Relaxed surfaces of Sc6GeS4 (C2/m)

Miller indices refer to the conventional cell with roughly a = 6.4 Å, b = 11.1 Å, c = 6.4 Å, beta = 109.5°. A slab's termination, or an adsorbate's site, needn't be the most stable one. Unless it was free, the lattice is the bulk crystal's, which may come from another functional.

A (131) slab (4 Ge, 16 S and 24 Sc atoms), relaxed in r2SCAN:
44
Lattice="8.2612 0 0 3.29 9.8914 0 0 0 22.8498" pbc="T T F"
S 9.577 7.757 7.34
Ge 4.63 9.453 7.271
S 4.626 1.251 7.362
S 7.985 2.902 7.41
S 6.228 6.138 7.387
Sc 5.543 3.653 7.628
Sc 7.074 0.366 7.666
Sc 2.161 1.996 7.671
Sc 8.644 5.406 7.731
Sc 3.795 7.02 7.651
Sc 7.119 8.623 7.785
Sc 9.545 7.8 10.019
Sc 4.633 1.201 10.095
Sc 7.946 2.857 10.058
Sc 2.913 4.514 10.134
Sc 6.271 6.175 10.095
S 3.756 7.001 10.147
Sc 4.551 9.484 10.078
S 7.095 0.396 10.168
S 2.133 2.028 10.175
Ge 5.442 3.687 10.181
S 8.722 5.324 10.195
S 4.552 1.224 12.682
S 2.92 4.51 12.703
S 6.215 6.187 12.655
Sc 3.763 6.997 12.716
Ge 9.495 7.824 12.669
S 4.543 9.483 12.675
Sc 7.015 0.419 12.755
Sc 2.125 2.027 12.772
Sc 5.393 3.711 12.831
Sc 8.666 5.336 12.755
Sc 6.991 8.654 12.792
Sc 7.818 2.888 15.064
Sc 6.293 6.105 15.119
Sc 4.574 1.254 15.184
Sc 2.881 4.491 15.199
Sc 9.395 7.858 15.221
Sc 4.515 9.515 15.179
S 6.952 8.609 15.44
S 7.021 0.369 15.488
S 5.36 3.754 15.51
S 8.71 5.373 15.462
Ge 2.046 2.059 15.578

A (10-1) slab (4 Ge, 16 S and 24 Sc atoms), relaxed in r2SCAN:
44
Lattice="7.3275 0 0 0 11.1799 0 0 0 22.7514" pbc="T T F"
Ge 3.647 5.59 7.113
S 0 1.881 7.296
S 0 9.299 7.296
S 3.645 1.804 7.395
S 3.645 9.376 7.395
Sc 5.518 0 7.607
Sc 1.893 3.619 7.63
Sc 5.423 3.65 7.613
Sc 5.423 7.53 7.613
Sc 1.893 7.56 7.63
Sc 1.797 0 7.93
Sc 0.023 1.922 10.036
Sc 3.671 5.59 9.956
Sc 7.313 5.59 10.007
Sc 0.023 9.258 10.036
Ge 5.509 0 10.128
Sc 3.642 1.912 10.077
S 5.481 3.719 10.118
S 1.845 3.763 10.112
S 1.845 7.417 10.112
S 5.481 7.461 10.118
Sc 3.642 9.268 10.077
S 3.649 1.827 12.639
S 0.013 1.871 12.634
Ge 7.312 5.59 12.623
S 0.013 9.309 12.634
S 3.649 9.353 12.639
Sc 5.508 0 12.744
Sc 1.852 3.678 12.675
Sc 5.471 3.668 12.715
Sc 1.852 7.502 12.675
Sc 5.471 7.512 12.715
Sc 1.823 0 12.795
Sc 3.697 5.59 14.822
Sc 0.071 1.94 15.139
Sc 3.601 1.971 15.121
Sc 7.303 5.59 15.145
Sc 0.071 9.24 15.139
Sc 3.601 9.209 15.121
S 1.849 3.786 15.357
S 1.849 7.394 15.357
S 5.494 3.709 15.455
S 5.494 7.471 15.455
Ge 1.847 0 15.638

A (110) slab (2 Ge, 8 S and 12 Sc atoms), relaxed in r2SCAN:
22
Lattice="6.3716 0 0 1.0784 6.3427 0 0 0 24.6152" pbc="T T F"
Sc 4.165 1.77 7.663
S 6.355 5.872 7.821
Sc 1.157 3.612 8.49
S 2.075 1.179 8.721
Sc 4.259 5.238 9.269
Ge 5.347 2.834 9.643
Sc 6.367 0.422 10.016
S 2.153 4.477 10.577
Sc 3.187 2.108 11.016
S 5.332 6.122 11.43
Sc 6.393 3.845 11.883
Sc 3.214 5.33 12.732
S 4.275 3.052 13.185
Sc 5.341 0.724 13.599
S 1.082 4.697 14.038
Sc 2.162 2.41 14.599
Ge 4.26 6.341 14.972
Sc 5.348 3.937 15.346
S 6.454 1.653 15.894
Sc 2.078 5.563 16.125
S 3.252 3.303 16.794
Sc 4.363 1.063 16.952

A (130) slab (4 Ge, 16 S and 24 Sc atoms), relaxed in r2SCAN:
44
Lattice="6.3716 0 0 -3.1363 10.5871 0 0 0 27.5805" pbc="T T F"
S 3.039 5.789 7.5
Sc 0.092 0.938 8.474
Sc 1.149 4.571 8.51
Sc 2.206 7.836 8.644
Ge 1.044 10.243 8.663
S 5.379 3.151 8.934
S -0.017 6.716 9.066
Sc 4.288 5.352 9.727
Sc 3.244 1.883 9.865
Sc -0.935 8.962 9.924
S 1.124 0.599 10.692
S 2.189 4.122 10.7
Sc 0.038 2.825 11.344
Sc 2.199 9.916 11.329
Sc 1.086 6.353 11.472
S 4.287 1.56 12.19
Ge -1.058 5.083 12.191
S 0.085 8.624 12.221
Sc 2.158 0.23 12.962
Sc 3.209 3.818 13.021
Sc -2.086 7.373 13.031
S 3.214 9.609 13.74
S 2.178 6.069 13.84
Sc 1.106 8.304 14.55
Sc 5.319 1.272 14.56
Sc -0.001 4.86 14.619
Ge 3.215 0.007 15.389
S 4.242 3.53 15.39
S -1.064 7.053 15.36
Sc -2.065 9.324 16.109
Sc 2.119 2.265 16.236
Sc 3.193 5.761 16.252
S -0.032 0.969 16.88
S 1.032 4.491 16.889
Sc 5.284 3.208 17.715
Sc -0.045 6.716 17.657
Sc 1.105 10.325 17.853
S -0.962 8.962 18.515
S 3.15 1.939 18.646
Ge 4.348 5.434 18.917
Sc 3.187 7.841 18.937
Sc 1.008 0.519 19.07
Sc 2.065 4.153 19.106
S 2.353 9.888 20.08

A (310) slab (6 Ge, 24 S and 36 Sc atoms), relaxed in r2SCAN:
66
Lattice="6.3716 0 0 1.0784 17.0356 0 0 0 28.3262" pbc="T T F"
Sc 4.23 10.438 7.664
Sc 1.403 12.222 7.978
Sc 4.196 14.005 8.27
S 5.342 8.331 8.54
S 2.168 10.095 8.935
Ge 5.476 12.024 9.211
Sc 3.086 4.488 9.647
S 2.142 13.917 9.592
S 5.254 15.706 9.807
Sc 6.487 6.43 9.882
Sc 3.255 8.158 10.127
Sc 6.428 9.858 10.357
S 4.13 2.376 10.464
Sc 3.282 11.758 10.749
S 0.992 4.182 10.817
Sc 6.4 13.717 11.01
Ge 4.318 6.029 11.255
Sc 3.227 15.279 11.396
Sc 5.12 0.245 11.64
S 1.12 7.879 11.619
S 4.316 9.687 11.899
Sc 2.097 2.244 12.089
Sc 5.287 3.82 12.276
S 4.298 13.323 12.546
Sc 2.118 5.761 12.737
S 1.045 15.235 12.823
Sc 5.373 7.69 13.071
Ge 4.169 17.028 13.153
S 6.307 1.774 13.431
Sc 2.176 9.371 13.393
Sc 5.385 11.268 13.663
S 3.167 3.683 13.841
Sc 2.133 13.167 14.036
Sc 5.317 14.874 14.29
S 3.205 7.322 14.485
Sc 2.065 16.773 14.663
Sc 4.196 1.635 14.933
S 6.437 9.232 14.895
Ge 3.281 11.014 15.173
Sc 0.998 3.315 15.255
S 6.405 12.806 15.503
Sc 4.254 5.244 15.589
S 3.152 14.718 15.781
Sc 1.084 7.186 16.051
Sc 4.275 8.761 16.237
S 2.056 1.319 16.427
S 5.252 3.126 16.708
Sc 1.251 10.761 16.686
Sc 4.223 12.762 16.93
Ge 2.054 4.976 17.071
Sc 1.05 14.324 17.316
S 5.379 6.824 17.51
Sc 4.168 16.283 17.577
S 2.242 8.63 17.862
Sc 6.315 1.148 17.969
Sc 3.116 2.848 18.199
Sc 6.256 4.576 18.444
S 2.196 12.335 18.519
Sc 3.286 6.518 18.68
S 5.308 14.124 18.734
Ge 1.974 16.017 19.115
S 4.204 0.91 19.391
S 1.03 2.674 19.786
Sc 3.254 14.036 20.056
Sc 6.047 15.819 20.349
Sc 2.142 0.568 20.662
